Relaxed structures: Fm-3m Rh(110) on Cmcm ZrSi2(010)

4 cells of Rh(110) on 3 of ZrSi2(010), with [1-10] along [101]; the film is strained by +2.7% and −3.2% in the plane and +0.0% along its normal. The learned potential PET-MAD placed the film on the substrate, for up to three pairs of terminations. DFT then relaxed up to 6 Å on each side of the interface, with the rest of the substrate held and the rest of the film rigid, and the same atoms of each slab alone.

The interface (Rh36Si24Zr12), relaxed in r2SCAN+rVV10:
72
Lattice="3.6636 3.682 0 -7.3272 3.682 0 0 0 38.4" pbc="T T F"
Si -0.919 1.839 6.594
Si -4.582 5.521 6.594
Si -0.919 5.521 6.594
Zr -6.414 3.681 7.183
Zr -2.751 3.681 7.183
Zr 0.913 3.681 7.183
Si -2.748 1.842 9.297
Si 0.916 1.842 9.297
Si -4.581 3.683 9.3
Si -0.918 3.683 9.3
Si 2.746 3.683 9.3
Si -2.748 5.524 9.297
Zr -0.916 1.841 11.448
Zr -4.58 5.523 11.448
Zr -0.916 5.523 11.448
Si -6.411 3.682 12.243
Si -2.748 3.682 12.243
Si 0.916 3.682 12.243
Si -4.58 3.682 13.784
Si -0.916 3.682 13.784
Si 2.748 3.682 13.784
Zr -2.748 1.841 14.578
Zr 0.916 1.841 14.578
Zr -2.748 5.523 14.578
Si -0.927 1.897 16.719
Si -6.359 3.669 16.71
Si 0.864 3.697 16.71
Si -4.568 5.471 16.719
Si -2.747 3.683 16.793
Si -0.916 5.524 16.791
Zr 2.748 3.686 18.676
Zr -4.554 3.645 18.995
Zr -0.94 3.723 18.998
Si 0.917 1.843 19.275
Si -2.434 1.539 20.276
Si -3.065 5.836 20.276
Rh -0.017 0.929 21.212
Rh 1.841 2.771 21.212
Rh -2.75 3.689 21.212
Rh -0.918 5.53 21.223
Rh -0.453 3.224 22.596
Rh -5.049 4.157 22.595
Rh -2.281 1.375 22.654
Rh -3.221 6.006 22.651
Rh -2.751 3.69 23.935
Rh -0.919 5.532 23.936
Rh -0.001 0.933 23.951
Rh 1.827 2.766 23.951
Rh -2.291 1.389 25.311
Rh -0.461 3.231 25.265
Rh -5.041 4.15 25.265
Rh -3.211 5.992 25.31
Rh -0.003 0.929 26.636
Rh 1.829 2.77 26.636
Rh -2.751 3.691 26.636
Rh -0.919 5.532 26.636
Rh -2.293 1.389 27.926
Rh -0.461 3.23 27.926
Rh -5.041 4.15 27.926
Rh -3.209 5.991 27.926
Rh -0.001 0.929 29.29
Rh 1.831 2.77 29.29
Rh -2.749 3.69 29.29
Rh -0.917 5.531 29.29
Rh -2.291 1.387 30.649
Rh -0.459 3.228 30.649
Rh -5.039 4.148 30.649
Rh -3.207 5.989 30.649
Rh 0.001 0.924 31.845
Rh 1.833 2.765 31.845
Rh -2.747 3.686 31.845
Rh -0.915 5.527 31.845

The strained slab of Fm-3m Rh(110) alone (Rh36), relaxed in r2SCAN+rVV10:
36
Lattice="3.6636 3.682 0 -7.3272 3.682 0 0 0 24" pbc="T T F"
Rh -0.005 0.932 6.777
Rh 1.827 2.773 6.777
Rh -2.753 3.694 6.777
Rh -0.921 5.535 6.777
Rh -2.295 1.392 7.987
Rh -0.463 3.233 7.987
Rh -5.042 4.154 7.987
Rh -3.211 5.995 7.987
Rh -0.005 0.932 9.336
Rh 1.827 2.773 9.336
Rh -2.753 3.694 9.336
Rh -0.921 5.535 9.336
Rh -2.295 1.393 10.678
Rh -0.463 3.234 10.678
Rh -5.043 4.154 10.678
Rh -3.211 5.995 10.678
Rh -0.005 0.933 12.011
Rh 1.827 2.774 12.011
Rh -2.753 3.695 12.011
Rh -0.921 5.535 12.011
Rh -2.295 1.393 13.302
Rh -0.463 3.234 13.302
Rh -5.043 4.154 13.302
Rh -3.211 5.995 13.302
Rh -0.003 0.933 14.665
Rh 1.829 2.774 14.665
Rh -2.751 3.694 14.665
Rh -0.919 5.535 14.665
Rh -2.293 1.391 16.025
Rh -0.461 3.232 16.025
Rh -5.041 4.152 16.025
Rh -3.209 5.993 16.025
Rh -0.001 0.928 17.221
Rh 1.831 2.769 17.221
Rh -2.749 3.69 17.221
Rh -0.917 5.531 17.221

The interface (Rh36Si24Zr12), relaxed in r2SCAN+rVV10:
72
Lattice="3.6636 3.682 0 -7.3272 3.682 0 0 0 38.4" pbc="T T F"
Zr -4.583 3.681 6.912
Zr -0.92 3.681 6.912
Zr 2.744 3.681 6.912
Si -2.75 1.838 7.25
Si 0.914 1.838 7.25
Si -2.75 5.52 7.25
Si -0.917 1.84 8.937
Si -4.581 5.522 8.937
Si -0.917 5.522 8.937
Zr -6.413 3.68 9.845
Zr -2.749 3.68 9.845
Zr 0.915 3.68 9.845
Si -2.748 1.841 11.956
Si 0.916 1.841 11.956
Si -4.58 3.682 11.958
Si -0.916 3.682 11.958
Si 2.748 3.682 11.958
Si -2.748 5.523 11.956
Zr -0.916 1.841 14.094
Zr -4.58 5.523 14.094
Zr -0.916 5.523 14.094
Si -6.411 3.682 14.889
Si -2.748 3.682 14.889
Si 0.916 3.682 14.889
Si -4.594 3.712 16.436
Si -0.916 3.684 16.4
Si 2.741 3.679 16.472
Zr -2.747 1.841 17.12
Zr -2.781 5.559 17.226
Zr 0.913 1.843 17.277
Si -2.686 3.66 19.183
Si -0.884 5.468 19.186
Si -1.097 1.927 19.275
Si 0.831 3.854 19.264
Si -6.357 3.511 19.743
Si -4.409 5.473 19.738
Rh 0.74 2.016 20.65
Rh -4.187 3.297 20.912
Rh 2.441 3.987 20.961
Rh -2.222 5.006 21.077
Rh -1.729 2.668 22.259
Rh 0.1 4.505 22.271
Rh -6.343 3.599 22.434
Rh -4.494 5.461 22.432
Rh 0.532 2.226 23.62
Rh -4.017 3.127 23.634
Rh 2.357 4.078 23.677
Rh -2.171 4.95 23.699
Rh -1.74 2.676 24.976
Rh -6.318 3.596 25.016
Rh 0.09 4.517 24.98
Rh -4.495 5.437 25.015
Rh 0.547 2.217 26.349
Rh -4.032 3.137 26.349
Rh 2.379 4.058 26.349
Rh -2.2 4.979 26.349
Rh -1.743 2.677 27.639
Rh -6.322 3.597 27.639
Rh 0.089 4.518 27.639
Rh -4.49 5.438 27.639
Rh 0.55 2.217 29.003
Rh -4.03 3.137 29.003
Rh 2.381 4.058 29.003
Rh -2.198 4.978 29.003
Rh -1.741 2.675 30.363
Rh -6.32 3.595 30.363
Rh 0.091 4.516 30.363
Rh -4.488 5.436 30.363
Rh 0.551 2.212 31.558
Rh -4.028 3.133 31.558
Rh 2.383 4.053 31.558
Rh -2.196 4.974 31.558

The interface (Rh36Si24Zr12), relaxed in r2SCAN+rVV10:
72
Lattice="3.6636 3.682 0 -7.3272 3.682 0 0 0 38.4" pbc="T T F"
Si -2.753 1.836 6.605
Si 0.911 1.836 6.605
Si -4.578 3.683 6.606
Si -0.914 3.683 6.606
Si 2.75 3.683 6.606
Si -2.753 5.518 6.605
Zr -0.917 1.838 8.779
Zr -4.581 5.52 8.779
Zr -0.917 5.52 8.779
Si -6.413 3.68 9.521
Si -2.749 3.68 9.521
Si 0.915 3.68 9.521
Si -4.58 3.682 11.08
Si -0.916 3.682 11.08
Si 2.748 3.682 11.08
Zr -2.748 1.841 11.874
Zr 0.916 1.841 11.874
Zr -2.748 5.523 11.874
Si -0.916 1.841 14.013
Si -6.411 3.682 14.011
Si -2.748 3.682 14.011
Si 0.916 3.682 14.011
Si -4.58 5.523 14.013
Si -0.916 5.523 14.013
Zr -0.907 3.696 16.119
Zr -4.597 3.676 16.161
Zr 2.766 3.691 16.17
Si -2.829 1.847 17.046
Si 0.956 1.876 16.985
Si -2.716 5.455 17.098
Si -0.942 2.056 18.306
Si -4.561 5.453 18.537
Si -0.956 5.399 18.702
Zr -6.472 3.725 19.158
Zr 1.086 3.749 19.39
Zr -3.143 3.66 20.409
Rh -1.006 2.223 20.5
Rh -4.996 5.604 20.915
Rh -0.723 4.959 21.042
Rh -7.008 3.894 21.521
Rh 1.682 4.44 22.528
Rh -4.673 3.426 22.602
Rh -2.848 5.303 22.613
Rh -0.013 2.551 22.731
Rh -2.372 3.005 23.911
Rh -0.56 4.864 23.882
Rh -5.099 5.788 23.889
Rh -6.959 3.981 24.079
Rh -0.096 2.579 25.314
Rh -4.646 3.488 25.272
Rh 1.732 4.414 25.263
Rh -2.83 5.319 25.275
Rh -2.372 3.029 26.633
Rh -6.952 3.95 26.633
Rh -0.54 4.87 26.633
Rh -5.12 5.791 26.633
Rh -0.082 2.569 27.924
Rh -4.662 3.489 27.924
Rh 1.75 4.41 27.924
Rh -2.83 5.33 27.924
Rh -2.37 3.029 29.287
Rh -6.949 3.95 29.287
Rh -0.538 4.87 29.287
Rh -5.117 5.791 29.287
Rh -0.08 2.567 30.647
Rh -4.66 3.487 30.647
Rh 1.752 4.408 30.647
Rh -2.828 5.328 30.647
Rh -2.368 3.025 31.843
Rh -6.947 3.945 31.843
Rh -0.536 4.866 31.843
Rh -5.116 5.786 31.843
